Sc2CoSiAs4 (P-6m2)

Sc2CoSiAs4 was derived from Sc2CuSiN4 (P-6m2; itself a randomly generated crystal) by replacing Cu by Co, then replacing N by As.

How was it computed?
PBEsol: plane-wave DFT (VASP), gave the structure
PET-OMat-S: machine-learned potential, relaxed for itself

Computing times, on virtual CPUs of a shared server
Method | k-points | One run
PBEsol (VASP) | 11×11×3 | 5.9 min on 16 CPUs
PET-OMat-S | n/a | under 1 s on 1 CPU
One run is the wall time to compute the 8-atom cell from scratch, at fixed geometry with those k-points, plus any analysis of its bands, orbitals and charges, which differs between methods.

A machine-learned potential finds that this structure, once disturbed, distorts and gains at least 383 meV per atom. The density of states is a broadened average over interpolated bands, and can be 20% or more from the value at the Fermi level itself. The spins were started parallel, and another order may lie lower.

What does the calculation predict?
Method | Formation energy (eV/atom) | Spin moment per atom (μB) | Volume per atom (Å³) | Density of states at E_F (states/eV per atom)
PBEsol | −0.068 | 0.16 | 22.64 | 0.94
PET-OMat-S | −0.123 | n/a | 23.81 | n/a

It has no band gap in PBEsol, and the states at the Fermi level are mainly Co d and As p.

What is known of its stability?
At 0 K, PET-OMat-S finds it unstable, with imaginary vibration at the zone centre (down to 147i cm⁻¹).

Where are the atoms?
The crystal is hexagonal, P-6m2 (No. 187), with a = 4.123 Å, c = 12.302 Å. Its sites are As 1a (0, 0, 0), 2i (2/3, 1/3, 0.2066), 1d (1/3, 2/3, 1/2); Si 1e (2/3, 1/3, 0); Sc 2h (1/3, 2/3, 0.2906); Co 1f (2/3, 1/3, 1/2).